Orthorhombic KBa2TaO5 from first principles

KBa2TaO5 was modelled from RbBa2TaO5 (Immm; itself a constructed crystal) by replacing Rb by K.

How was it computed?
The geometry is from r2SCAN (500 eV cutoff) under symmetry constraints. Single-point runs followed with the hybrid HSE06. Values from PBEsol follow a separate relaxation.

Computing times, on virtual CPUs of a shared AMD EPYC server
Method | k-points | One run
r2SCAN | 6×6×6 | 70 s on 1 CPU
PBEsol | 6×6×6 | 34 s on 1 CPU
r2SCAN+D3(BJ)-ATM | 6×6×6 | 1.7 min on 1 CPU
HSE06 | 4×4×4 | 60 s on 1 CPU
DD-RSH-CAM | 4×4×4 | 88 s on 1 CPU
One run is the wall time to compute the 9-atom cell from scratch, at fixed geometry with those k-points, plus any analysis of its bands, orbitals and charges, which differs between methods. One run of DD-RSH-CAM leaves out the run for its permittivity.

What does the calculation predict?
Property | r2SCAN | HSE06 | PBEsol
Band gap (eV) | 3.74 | 4.77 | 3.35
Formation energy (eV/atom) | −2.909 | n/a | −2.740
Volume per atom (Å³) | 17.53 | n/a | 17.22
Bulk modulus (GPa) | n/a | n/a | 90
Long-wavelength refractive index | 1.95 | n/a | 2.04
Shear modulus (GPa) | n/a | n/a | 29

In r2SCAN the gap is indirect; the valence edge is mainly O p; the conduction edge is mainly Ba d and Ba s. The hybrid DD-RSH-CAM in a DFT program disagrees on the band gap, giving 6.18 eV.

What is known of its stability?
At 0 K, r2SCAN finds no imaginary vibration at the zone centre, though PBEsol finds a vibration that is very soft or unstable.

Where are the atoms?
The crystal is orthorhombic (Immm). Its primitive cell in extended XYZ format, in Å:
9
Lattice="0 -4.0392 0 0 0 6.4303 -6.0734 2.0196 -3.2152" pbc="T T T"
O 0 0 3.215
O -1.464 -2.02 4.581
O -4.609 0 -1.366
O -1.464 -2.02 1.849
O -4.609 0 1.366
K 0 0 0
Ba -2.735 0 3.215
Ba -3.338 -2.02 0
Ta 0 -2.02 3.215

Ba has 7 O at 2.63 to 2.75 Å; Ta has 6 O at 2.00 to 2.02 Å.